Relaxed structures from a DFT study of Mo substituting for Si at the coincidence interface of tetragonal MoSi2(110) with Ru(0001)

They can include metastable forms and reference structures, such as a clean host or a free molecule. Learned potentials proposed many of the starting structures, and made any amorphous part.

A periodic cell (Mo43Ru76Si83), relaxed in r2SCAN with the first 40 atoms held:
202
Lattice="11.2827 3.9183 0 2.2264 11.755 0 -0.1415 0.4858 22.0889" pbc="T T T"
Ru 4.517 6.763 18.339
Ru 7.718 11.385 18.328
Ru 2.118 11.882 18.348
Ru 8.414 4.146 18.404
Ru 5.794 4.339 18.433
Ru 3.049 4.601 18.406
Ru 10.044 6.391 18.44
Ru 10.327 11.201 18.42
Ru 9.198 13.716 18.431
Ru 4.152 2.087 18.53
Ru 1.459 2.294 18.458
Ru 1.868 7.049 18.457
Ru 11.603 8.72 18.48
Ru 8.821 8.961 18.473
Ru 7.291 6.722 18.571
Ru 6.128 9.218 18.63
Ru 3.401 9.275 18.559
Ru 4.854 11.588 18.589
Ru 11.992 13.379 18.613
Si 0.218 2.161 20.59
Si 4.746 4.825 20.564
Si 9.343 4.796 20.554
Si 2.537 6.048 20.6
Si 4.74 10 20.601
Si 9.266 10.03 20.606
Si 9.257 12.56 20.561
Mo 2.497 3.477 20.746
Mo 4.809 7.426 20.72
Si 2.464 8.647 20.668
Si 7.117 8.63 20.689
Mo 2.495 11.251 20.725
Mo 6.958 11.342 20.727
Mo 11.532 11.267 20.733
Si 4.717 12.712 20.682
Si 4.84 2.19 20.785
Mo 7.038 3.479 20.784
Si 7.064 5.976 20.786
Mo 9.29 7.379 20.767
Si 11.446 14.008 20.783
Si 11.501 8.676 20.881
Si 3.792 6.26 0.835
Si 6.016 10.17 0.84
Si 3.748 11.461 0.846
Si 8.258 11.472 0.84
Si 1.52 2.331 0.869
Si 6.062 2.343 0.896
Si 3.778 3.636 0.859
Si 8.305 3.633 0.865
Mo 1.532 4.948 0.88
Mo 6.031 4.949 0.884
Mo 10.562 4.935 0.886
Si 8.306 6.25 0.881
Si 1.504 7.547 0.861
Si 10.519 7.541 0.916
Si 6.031 7.558 0.862
Mo 3.773 8.854 0.864
Mo 8.275 8.874 0.869
Si 10.542 10.171 0.857
Mo 6.001 12.784 0.872
Mo 10.53 12.76 0.876
Si 12.805 14.082 0.873
Si 0.383 1.667 3.129
Mo 2.649 2.985 3.133
Mo 7.17 2.984 3.132
Si 4.914 4.298 3.135
Si 9.438 4.295 3.129
Si 2.637 5.593 3.136
Si 7.146 5.59 3.126
Mo 4.898 6.903 3.131
Mo 9.413 6.905 3.141
Si 2.651 8.214 3.118
Si 7.162 8.22 3.12
Si 11.687 8.217 3.136
Si 4.88 9.508 3.119
Si 9.396 9.513 3.126
Mo 2.631 10.817 3.132
Mo 7.142 10.823 3.128
Mo 11.664 10.818 3.132
Si 4.89 12.131 3.127
Si 9.408 12.13 3.128
Si 7.121 13.427 3.128
Si 11.643 13.421 3.121
Si 1.529 2.34 5.399
Si 6.047 2.342 5.385
Si 3.756 3.633 5.397
Si 8.286 3.635 5.39
Mo 1.512 4.945 5.389
Mo 6.026 4.947 5.384
Mo 10.549 4.942 5.391
Si 3.772 6.256 5.384
Si 8.295 6.253 5.396
Si 6.005 7.547 5.385
Si 10.53 7.547 5.4
Si 1.495 7.551 5.385
Mo 3.761 8.861 5.387
Mo 8.277 8.862 5.38
Si 6.025 10.179 5.393
Si 10.546 10.176 5.393
Si 3.745 11.47 5.389
Si 8.253 11.469 5.388
Mo 6.003 12.783 5.383
Mo 10.524 12.779 5.38
Si 12.798 14.093 5.388
Mo 7.155 2.997 7.611
Si 4.892 4.299 7.64
Mo 4.877 6.899 7.646
Mo 9.418 6.905 7.643
Si 7.17 8.224 7.607
Si 9.386 9.517 7.638
Mo 2.649 10.815 7.649
Mo 7.134 10.831 7.637
Mo 11.658 10.82 7.64
Si 7.115 13.439 7.633
Si 11.633 13.434 7.626
Si 0.393 1.68 7.671
Mo 2.631 2.99 7.66
Si 9.426 4.285 7.695
Si 2.617 5.589 7.688
Si 7.162 5.584 7.668
Si 2.634 8.208 7.661
Si 11.66 8.211 7.659
Si 4.893 9.516 7.655
Si 4.893 12.14 7.674
Si 9.383 12.127 7.65
Si 6.043 7.584 9.742
Mo 8.266 8.864 9.845
Si 10.494 10.262 9.827
Mo 10.517 12.777 9.839
Si 8.325 14.011 9.803
Si 12.739 14.049 9.826
Si 3.796 3.691 9.945
Mo 1.461 4.914 9.892
Mo 10.582 4.921 9.877
Mo 6.002 4.98 9.862
Si 10.442 7.627 9.918
Mo 3.767 8.862 9.869
Si 3.797 11.374 9.929
Mo 6.02 12.843 9.883
Si 1.553 2.341 10.027
Si 3.719 6.291 10.027
Si 8.253 6.288 10.028
Si 1.529 7.507 10.046
Si 6.059 10.175 10.042
Si 8.208 11.461 10.065
Mo 8.3 3.722 10.19
Ru 5.611 2.858 12.024
Ru 11.432 7.024 11.968
Ru 10.278 9.531 12.045
Ru 3.624 12.49 12.01
Ru 2.9 3.036 12.058
Ru 2.126 10.22 12.123
Ru 7.218 5.098 12.209
Ru 4.424 5.278 12.157
Ru 8.744 7.306 12.178
Ru 5.965 7.524 12.154
Ru 3.238 7.718 12.218
Ru 7.519 9.845 12.182
Ru 4.813 10.034 12.169
Ru 11.784 11.885 12.187
Ru 9.143 12.082 12.219
Ru 10.611 14.201 12.238
Ru 9.869 4.862 12.305
Ru 1.769 5.554 12.277
Ru 6.39 12.199 12.262
Ru 4.208 2.096 14.242
Ru 11.58 8.693 14.233
Ru 6.096 9.121 14.249
Ru 10.399 11.119 14.243
Ru 2.192 11.795 14.243
Ru 1.491 2.314 14.25
Ru 8.454 4.144 14.347
Ru 5.789 4.363 14.27
Ru 3.009 4.547 14.26
Ru 10.062 6.479 14.27
Ru 7.308 6.683 14.271
Ru 4.576 6.846 14.251
Ru 1.835 7.078 14.345
Ru 8.845 8.915 14.273
Ru 3.387 9.327 14.282
Ru 7.655 11.371 14.332
Ru 4.903 11.604 14.269
Ru 11.98 13.45 14.278
Ru 9.136 13.698 14.259
Ru 2.904 2.991 16.348
Ru 9.906 4.871 16.292
Ru 4.453 5.235 16.274
Ru 9.105 12.095 16.28
Ru 3.608 12.482 16.347
Ru 5.602 2.789 16.382
Ru 7.17 5.126 16.388
Ru 1.714 5.476 16.376
Ru 11.474 7.126 16.374
Ru 8.732 7.34 16.363
Ru 5.983 7.554 16.389
Ru 3.276 7.769 16.359
Ru 10.263 9.582 16.38
Ru 7.509 9.774 16.365
Ru 4.796 10.016 16.37
Ru 2.079 10.227 16.388
Ru 11.785 11.867 16.352
Ru 6.318 12.28 16.383
Ru 10.647 14.293 16.38

A periodic cell (Mo43Ru76Si83), relaxed in r2SCAN with the first 40 atoms held:
202
Lattice="11.2827 3.9183 0 2.2264 11.755 0 -0.1415 0.4858 22.0889" pbc="T T T"
Ru 4.517 6.763 18.339
Ru 7.718 11.385 18.328
Ru 2.118 11.882 18.348
Ru 8.414 4.146 18.404
Ru 5.794 4.339 18.433
Ru 3.049 4.601 18.406
Ru 10.044 6.391 18.44
Ru 10.327 11.201 18.42
Ru 9.198 13.716 18.431
Ru 4.152 2.087 18.53
Ru 1.459 2.294 18.458
Ru 1.868 7.049 18.457
Ru 11.603 8.72 18.48
Ru 8.821 8.961 18.473
Ru 7.291 6.722 18.571
Ru 6.128 9.218 18.63
Ru 3.401 9.275 18.559
Ru 4.854 11.588 18.589
Ru 11.992 13.379 18.613
Si 0.218 2.161 20.59
Si 4.746 4.825 20.564
Si 9.343 4.796 20.554
Si 2.537 6.048 20.6
Si 4.74 10 20.601
Si 9.266 10.03 20.606
Si 9.257 12.56 20.561
Mo 2.497 3.477 20.746
Mo 4.809 7.426 20.72
Si 2.464 8.647 20.668
Si 7.117 8.63 20.689
Mo 2.495 11.251 20.725
Mo 6.958 11.342 20.727
Mo 11.532 11.267 20.733
Si 4.717 12.712 20.682
Si 4.84 2.19 20.785
Mo 7.038 3.479 20.784
Si 7.064 5.976 20.786
Mo 9.29 7.379 20.767
Si 11.446 14.008 20.783
Si 11.501 8.676 20.881
Si 3.797 6.257 0.834
Si 6.021 10.167 0.84
Si 3.754 11.459 0.846
Si 8.263 11.47 0.839
Si 1.525 2.328 0.868
Si 6.067 2.34 0.897
Si 3.783 3.633 0.858
Si 8.31 3.63 0.865
Mo 1.537 4.945 0.879
Mo 6.036 4.946 0.885
Mo 10.567 4.932 0.886
Si 8.311 6.246 0.881
Si 1.509 7.545 0.86
Si 10.524 7.537 0.916
Si 6.037 7.555 0.861
Mo 3.779 8.851 0.864
Mo 8.28 8.871 0.868
Si 10.547 10.168 0.857
Mo 6.007 12.782 0.872
Mo 10.535 12.757 0.876
Si 12.81 14.08 0.873
Si 0.394 1.661 3.127
Mo 2.66 2.979 3.134
Mo 7.179 2.978 3.136
Si 4.923 4.292 3.136
Si 9.447 4.289 3.13
Si 2.647 5.587 3.134
Si 7.155 5.584 3.127
Mo 4.908 6.897 3.131
Mo 9.422 6.898 3.139
Si 2.661 8.209 3.116
Si 7.171 8.214 3.117
Si 11.698 8.211 3.135
Si 4.89 9.502 3.119
Si 9.405 9.507 3.121
Mo 2.64 10.812 3.132
Mo 7.152 10.818 3.129
Mo 11.674 10.814 3.128
Si 4.901 12.127 3.129
Si 9.417 12.126 3.128
Si 7.131 13.422 3.131
Si 11.653 13.416 3.121
Si 1.544 2.331 5.4
Si 6.062 2.336 5.399
Si 3.773 3.626 5.401
Si 8.298 3.626 5.392
Mo 1.525 4.934 5.385
Mo 6.044 4.935 5.387
Mo 10.562 4.934 5.389
Si 3.788 6.248 5.384
Si 8.309 6.243 5.392
Si 1.512 7.542 5.384
Si 6.02 7.54 5.383
Si 10.542 7.536 5.395
Mo 3.774 8.855 5.385
Mo 8.291 8.852 5.374
Si 6.04 10.173 5.392
Si 10.56 10.167 5.377
Si 3.76 11.463 5.389
Si 8.266 11.462 5.387
Mo 6.02 12.777 5.388
Mo 10.534 12.775 5.381
Si 12.811 14.085 5.387
Mo 4.912 6.891 7.63
Mo 9.434 6.878 7.649
Si 7.193 8.216 7.605
Si 11.676 8.184 7.64
Si 4.91 9.507 7.647
Si 9.406 9.503 7.622
Mo 2.655 10.819 7.645
Mo 7.149 10.82 7.639
Mo 11.674 10.804 7.606
Si 9.398 12.118 7.648
Si 11.655 13.408 7.626
Si 0.411 1.665 7.679
Mo 2.655 2.985 7.655
Mo 7.179 2.991 7.653
Si 4.92 4.291 7.655
Si 9.449 4.283 7.676
Si 2.638 5.597 7.688
Si 7.169 5.583 7.664
Si 2.645 8.203 7.676
Si 4.908 12.134 7.678
Si 7.132 13.429 7.65
Si 6.092 7.56 9.736
Mo 8.305 8.865 9.841
Si 10.497 10.229 9.804
Mo 10.532 12.742 9.839
Si 8.344 13.997 9.835
Si 12.731 14.059 9.814
Si 3.832 3.671 9.944
Mo 1.482 4.879 9.883
Mo 10.609 4.891 9.882
Mo 6.038 4.975 9.876
Si 10.453 7.597 9.911
Mo 3.803 8.848 9.864
Si 3.806 11.376 9.942
Mo 6.026 12.833 9.893
Si 1.55 2.295 10.015
Si 8.307 6.208 10.028
Si 3.817 6.263 10.036
Si 6.085 10.168 10.036
Si 8.313 3.685 10.051
Si 8.232 11.435 10.062
Mo 1.552 7.465 10.184
Ru 5.577 2.859 12.007
Ru 2.863 3.071 12.035
Ru 11.439 7.045 11.969
Ru 3.616 12.489 12.043
Ru 5.944 7.53 12.149
Ru 10.258 9.553 12.085
Ru 4.814 10.033 12.149
Ru 2.109 10.229 12.101
Ru 7.22 5.059 12.205
Ru 4.432 5.265 12.195
Ru 8.74 7.3 12.153
Ru 3.277 7.724 12.243
Ru 7.514 9.856 12.181
Ru 11.689 11.953 12.236
Ru 9.117 12.111 12.222
Ru 10.578 14.306 12.183
Ru 9.842 4.864 12.285
Ru 1.755 5.553 12.275
Ru 6.376 12.204 12.269
Ru 4.199 2.103 14.24
Ru 7.297 6.671 14.247
Ru 11.574 8.7 14.232
Ru 6.089 9.122 14.247
Ru 2.179 11.807 14.246
Ru 1.481 2.319 14.25
Ru 8.455 4.156 14.342
Ru 5.782 4.366 14.284
Ru 3.006 4.55 14.275
Ru 10.052 6.471 14.255
Ru 4.578 6.837 14.274
Ru 8.827 8.909 14.275
Ru 3.374 9.341 14.269
Ru 10.37 11.123 14.261
Ru 7.645 11.377 14.331
Ru 4.893 11.602 14.267
Ru 11.959 13.476 14.267
Ru 9.142 13.707 14.257
Ru 1.82 7.088 14.351
Ru 2.894 2.991 16.344
Ru 9.899 4.875 16.294
Ru 4.45 5.232 16.289
Ru 9.094 12.104 16.285
Ru 5.6 2.782 16.37
Ru 7.17 5.127 16.389
Ru 1.707 5.479 16.378
Ru 11.466 7.127 16.371
Ru 8.725 7.338 16.355
Ru 5.987 7.558 16.388
Ru 3.271 7.778 16.36
Ru 10.26 9.576 16.386
Ru 7.503 9.776 16.364
Ru 4.791 10.016 16.367
Ru 2.076 10.226 16.39
Ru 11.776 11.882 16.351
Ru 6.312 12.281 16.38
Ru 3.603 12.483 16.35
Ru 10.639 14.304 16.376

A periodic cell (Mo43Ru76Si83), relaxed in r2SCAN with the first 40 atoms held:
202
Lattice="11.2827 3.9183 0 2.2264 11.755 0 -0.1415 0.4858 22.0889" pbc="T T T"
Ru 4.517 6.763 18.339
Ru 7.718 11.385 18.328
Ru 2.118 11.882 18.348
Ru 8.414 4.146 18.404
Ru 5.794 4.339 18.433
Ru 3.049 4.601 18.406
Ru 10.044 6.391 18.44
Ru 10.327 11.201 18.42
Ru 9.198 13.716 18.431
Ru 4.152 2.087 18.53
Ru 1.459 2.294 18.458
Ru 1.868 7.049 18.457
Ru 11.603 8.72 18.48
Ru 8.821 8.961 18.473
Ru 7.291 6.722 18.571
Ru 6.128 9.218 18.63
Ru 3.401 9.275 18.559
Ru 4.854 11.588 18.589
Ru 11.992 13.379 18.613
Si 0.218 2.161 20.59
Si 4.746 4.825 20.564
Si 9.343 4.796 20.554
Si 2.537 6.048 20.6
Si 4.74 10 20.601
Si 9.266 10.03 20.606
Si 9.257 12.56 20.561
Mo 2.497 3.477 20.746
Mo 4.809 7.426 20.72
Si 2.464 8.647 20.668
Si 7.117 8.63 20.689
Mo 2.495 11.251 20.725
Mo 6.958 11.342 20.727
Mo 11.532 11.267 20.733
Si 4.717 12.712 20.682
Si 4.84 2.19 20.785
Mo 7.038 3.479 20.784
Si 7.064 5.976 20.786
Mo 9.29 7.379 20.767
Si 11.446 14.008 20.783
Si 11.501 8.676 20.881
Si 3.79 6.262 0.834
Si 6.014 10.173 0.839
Si 3.746 11.464 0.846
Si 8.256 11.475 0.84
Si 1.518 2.333 0.868
Si 6.06 2.345 0.897
Si 3.776 3.638 0.858
Si 8.303 3.635 0.866
Mo 1.53 4.95 0.88
Mo 10.559 4.938 0.885
Mo 6.029 4.951 0.883
Si 8.304 6.252 0.881
Si 1.502 7.549 0.86
Si 10.517 7.543 0.916
Si 6.03 7.56 0.861
Mo 3.771 8.856 0.863
Mo 8.274 8.877 0.868
Si 10.54 10.173 0.856
Mo 5.999 12.787 0.872
Mo 10.528 12.762 0.875
Si 12.803 14.085 0.873
Si 0.38 1.671 3.127
Mo 2.646 2.989 3.133
Mo 7.166 2.988 3.135
Si 4.91 4.302 3.133
Si 9.434 4.299 3.13
Si 2.633 5.597 3.134
Si 7.143 5.594 3.127
Mo 4.894 6.906 3.126
Mo 9.409 6.908 3.139
Si 2.647 8.218 3.115
Si 7.159 8.225 3.116
Si 11.684 8.221 3.136
Si 4.876 9.512 3.117
Si 9.393 9.518 3.123
Mo 2.626 10.823 3.131
Mo 7.139 10.828 3.127
Mo 11.659 10.823 3.13
Si 4.887 12.137 3.128
Si 9.404 12.135 3.127
Si 7.119 13.432 3.131
Si 11.64 13.426 3.122
Si 1.522 2.344 5.398
Si 6.044 2.35 5.397
Si 3.753 3.639 5.4
Si 8.28 3.641 5.393
Mo 10.542 4.948 5.39
Mo 1.506 4.951 5.387
Mo 6.025 4.951 5.383
Si 3.766 6.261 5.38
Si 8.291 6.259 5.394
Si 1.489 7.557 5.383
Si 6.003 7.557 5.372
Si 10.523 7.551 5.4
Mo 3.755 8.871 5.38
Mo 8.274 8.869 5.374
Si 6.022 10.187 5.387
Si 10.537 10.182 5.388
Si 3.738 11.476 5.389
Si 8.249 11.477 5.389
Mo 6.001 12.79 5.386
Mo 10.516 12.791 5.381
Si 12.79 14.098 5.387
Mo 2.623 2.988 7.644
Mo 7.157 3.012 7.65
Mo 4.885 6.914 7.605
Si 7.161 8.23 7.601
Si 11.648 8.217 7.649
Si 4.886 9.535 7.638
Si 9.373 9.52 7.639
Mo 2.627 10.826 7.649
Mo 7.123 10.839 7.636
Mo 11.638 10.829 7.623
Si 7.109 13.445 7.644
Si 11.625 13.433 7.625
Si 0.386 1.683 7.68
Si 4.887 4.312 7.655
Si 9.427 4.302 7.683
Si 2.621 5.602 7.695
Si 7.153 5.599 7.652
Mo 9.409 6.9 7.657
Si 2.628 8.204 7.658
Si 4.882 12.148 7.668
Si 9.38 12.139 7.656
Si 6.02 7.573 9.73
Mo 8.236 8.871 9.846
Si 10.461 10.281 9.814
Mo 10.508 12.775 9.832
Si 8.315 14.013 9.829
Si 12.703 14.086 9.839
Si 3.789 3.675 9.934
Mo 1.455 4.933 9.868
Mo 10.585 4.924 9.886
Mo 6.005 4.972 9.879
Si 10.415 7.62 9.944
Mo 3.754 8.885 9.863
Si 3.776 11.405 9.917
Mo 5.995 12.852 9.885
Si 1.527 2.34 10.02
Si 8.273 6.222 10.017
Si 1.477 7.553 10.02
Si 6.043 10.182 10.037
Si 8.304 3.685 10.063
Si 8.197 11.463 10.067
Mo 3.718 6.28 10.168
Ru 5.595 2.847 12.039
Ru 11.444 7.033 11.989
Ru 10.293 9.514 12.02
Ru 3.644 12.485 12.025
Ru 2.896 3.042 12.082
Ru 8.744 7.282 12.143
Ru 5.956 7.51 12.141
Ru 2.13 10.232 12.099
Ru 7.25 5.035 12.197
Ru 3.182 7.749 12.236
Ru 7.519 9.84 12.182
Ru 4.816 10.022 12.164
Ru 11.771 11.901 12.198
Ru 9.148 12.088 12.214
Ru 10.598 14.279 12.193
Ru 9.857 4.855 12.291
Ru 4.439 5.203 12.263
Ru 1.809 5.557 12.284
Ru 6.39 12.187 12.256
Ru 4.213 2.091 14.24
Ru 7.303 6.663 14.239
Ru 11.57 8.687 14.247
Ru 6.094 9.106 14.239
Ru 10.394 11.109 14.233
Ru 2.191 11.8 14.246
Ru 1.486 2.312 14.251
Ru 8.472 4.144 14.345
Ru 5.819 4.349 14.307
Ru 3.003 4.541 14.296
Ru 10.057 6.467 14.257
Ru 4.57 6.85 14.272
Ru 1.823 7.086 14.348
Ru 8.846 8.904 14.261
Ru 3.389 9.352 14.307
Ru 7.661 11.368 14.327
Ru 4.909 11.598 14.269
Ru 11.966 13.457 14.256
Ru 9.151 13.69 14.252
Ru 9.907 4.871 16.294
Ru 4.462 5.228 16.288
Ru 9.109 12.093 16.278
Ru 3.609 12.479 16.349
Ru 5.602 2.773 16.374
Ru 2.901 2.979 16.355
Ru 7.181 5.126 16.39
Ru 1.704 5.479 16.382
Ru 11.47 7.124 16.374
Ru 8.725 7.337 16.351
Ru 5.99 7.553 16.39
Ru 3.269 7.777 16.364
Ru 10.259 9.576 16.378
Ru 7.51 9.77 16.36
Ru 4.802 10.014 16.378
Ru 2.071 10.223 16.383
Ru 11.78 11.875 16.352
Ru 6.32 12.278 16.377
Ru 10.646 14.296 16.375

A periodic cell (Mo43Ru76Si83), relaxed in r2SCAN with the first 40 atoms held:
202
Lattice="11.2827 3.9183 0 2.2264 11.755 0 -0.1415 0.4858 22.0889" pbc="T T T"
Ru 4.517 6.763 18.339
Ru 7.718 11.385 18.328
Ru 2.118 11.882 18.348
Ru 8.414 4.146 18.404
Ru 5.794 4.339 18.433
Ru 3.049 4.601 18.406
Ru 10.044 6.391 18.44
Ru 10.327 11.201 18.42
Ru 9.198 13.716 18.431
Ru 4.152 2.087 18.53
Ru 1.459 2.294 18.458
Ru 1.868 7.049 18.457
Ru 11.603 8.72 18.48
Ru 8.821 8.961 18.473
Ru 7.291 6.722 18.571
Ru 6.128 9.218 18.63
Ru 3.401 9.275 18.559
Ru 4.854 11.588 18.589
Ru 11.992 13.379 18.613
Si 0.218 2.161 20.59
Si 4.746 4.825 20.564
Si 9.343 4.796 20.554
Si 2.537 6.048 20.6
Si 4.74 10 20.601
Si 9.266 10.03 20.606
Si 9.257 12.56 20.561
Mo 2.497 3.477 20.746
Mo 4.809 7.426 20.72
Si 2.464 8.647 20.668
Si 7.117 8.63 20.689
Mo 2.495 11.251 20.725
Mo 6.958 11.342 20.727
Mo 11.532 11.267 20.733
Si 4.717 12.712 20.682
Si 4.84 2.19 20.785
Mo 7.038 3.479 20.784
Si 7.064 5.976 20.786
Mo 9.29 7.379 20.767
Si 11.446 14.008 20.783
Si 11.501 8.676 20.881
Si 3.795 6.258 0.834
Si 6.019 10.168 0.84
Si 3.751 11.46 0.846
Si 8.261 11.47 0.841
Si 1.523 2.329 0.869
Si 6.065 2.341 0.897
Si 3.781 3.634 0.858
Si 8.307 3.631 0.865
Mo 1.534 4.946 0.88
Mo 6.034 4.946 0.885
Mo 10.564 4.933 0.886
Si 8.309 6.247 0.881
Si 1.507 7.545 0.86
Si 10.522 7.539 0.916
Si 6.034 7.555 0.862
Mo 3.776 8.851 0.863
Mo 8.278 8.872 0.868
Si 10.545 10.169 0.857
Mo 6.004 12.782 0.872
Mo 10.533 12.758 0.877
Si 12.808 14.08 0.873
Si 0.389 1.663 3.127
Mo 2.655 2.982 3.133
Mo 7.175 2.979 3.136
Si 4.919 4.293 3.135
Si 9.443 4.291 3.129
Si 2.643 5.587 3.135
Si 7.151 5.585 3.127
Mo 4.903 6.898 3.13
Mo 9.418 6.899 3.139
Si 2.656 8.21 3.115
Si 7.167 8.215 3.12
Si 11.693 8.213 3.136
Si 4.885 9.503 3.116
Si 9.401 9.509 3.124
Mo 2.636 10.813 3.13
Mo 7.149 10.819 3.126
Mo 11.669 10.814 3.131
Si 4.897 12.128 3.128
Si 9.412 12.126 3.128
Si 7.127 13.422 3.13
Si 11.648 13.417 3.123
Si 1.537 2.333 5.4
Si 6.057 2.337 5.395
Si 3.766 3.626 5.4
Si 8.293 3.629 5.388
Mo 1.519 4.938 5.388
Mo 6.036 4.941 5.387
Mo 10.557 4.937 5.389
Si 3.78 6.248 5.383
Si 8.304 6.246 5.395
Si 1.505 7.544 5.38
Si 6.011 7.541 5.383
Si 10.537 7.54 5.399
Mo 3.768 8.854 5.382
Mo 8.286 8.852 5.376
Si 6.033 10.174 5.382
Si 10.555 10.171 5.391
Si 3.751 11.463 5.388
Si 8.263 11.464 5.393
Mo 6.01 12.779 5.384
Mo 10.53 12.776 5.383
Si 12.804 14.087 5.386
Mo 7.173 3.003 7.636
Mo 4.891 6.89 7.643
Si 7.178 8.206 7.598
Si 4.899 9.506 7.644
Si 9.395 9.518 7.635
Mo 2.642 10.808 7.646
Mo 7.138 10.818 7.617
Mo 11.681 10.811 7.628
Si 7.13 13.421 7.644
Si 11.642 13.415 7.623
Si 0.402 1.67 7.68
Mo 2.645 2.986 7.66
Si 4.911 4.294 7.653
Si 9.446 4.29 7.678
Si 2.63 5.581 7.686
Si 7.161 5.586 7.664
Mo 9.427 6.882 7.652
Si 2.646 8.202 7.662
Si 11.672 8.198 7.654
Si 4.886 12.13 7.662
Si 9.392 12.12 7.68
Si 6.068 7.554 9.742
Mo 8.283 8.851 9.827
Si 10.52 10.243 9.795
Mo 10.52 12.772 9.847
Si 8.322 14.053 9.805
Si 12.738 14.058 9.829
Si 3.81 3.687 9.944
Mo 1.468 4.912 9.889
Mo 10.607 4.902 9.886
Mo 6.035 4.962 9.878
Si 10.449 7.608 9.925
Mo 3.796 8.849 9.869
Si 3.783 11.362 9.926
Mo 5.992 12.826 9.876
Si 1.518 2.352 10.016
Si 8.305 6.191 10.019
Si 3.749 6.279 10.025
Si 6.04 10.135 10.05
Si 8.312 3.689 10.054
Si 1.546 7.5 10.057
Mo 8.209 11.47 10.205
Ru 5.598 2.861 12.045
Ru 2.89 3.037 12.041
Ru 11.435 7.057 11.995
Ru 10.251 9.549 12.047
Ru 3.671 12.502 11.995
Ru 8.724 7.293 12.139
Ru 2.114 10.238 12.092
Ru 7.236 5.051 12.206
Ru 4.412 5.269 12.163
Ru 5.957 7.527 12.153
Ru 3.237 7.728 12.215
Ru 7.488 9.797 12.213
Ru 4.811 10.027 12.18
Ru 11.784 11.907 12.187
Ru 10.605 14.307 12.191
Ru 9.847 4.869 12.284
Ru 1.757 5.566 12.277
Ru 6.364 12.208 12.28
Ru 9.205 12.15 12.281
Ru 4.205 2.1 14.242
Ru 7.297 6.668 14.25
Ru 11.574 8.696 14.234
Ru 2.187 11.805 14.236
Ru 1.484 2.316 14.25
Ru 8.461 4.159 14.346
Ru 5.78 4.375 14.28
Ru 3.001 4.553 14.261
Ru 10.054 6.475 14.252
Ru 4.566 6.846 14.25
Ru 1.829 7.085 14.345
Ru 8.838 8.913 14.263
Ru 6.074 9.112 14.274
Ru 3.37 9.335 14.282
Ru 10.406 11.112 14.255
Ru 7.657 11.371 14.337
Ru 4.889 11.599 14.282
Ru 11.957 13.463 14.261
Ru 9.149 13.729 14.276
Ru 2.897 2.993 16.342
Ru 9.904 4.876 16.291
Ru 4.448 5.237 16.279
Ru 8.726 7.339 16.35
Ru 9.105 12.104 16.285
Ru 3.602 12.485 16.348
Ru 5.595 2.787 16.376
Ru 7.171 5.127 16.388
Ru 1.709 5.479 16.378
Ru 11.468 7.129 16.376
Ru 5.987 7.549 16.39
Ru 3.271 7.772 16.358
Ru 10.256 9.576 16.39
Ru 7.505 9.771 16.367
Ru 4.786 10.015 16.382
Ru 2.07 10.227 16.381
Ru 11.787 11.878 16.353
Ru 6.314 12.282 16.381
Ru 10.65 14.304 16.38
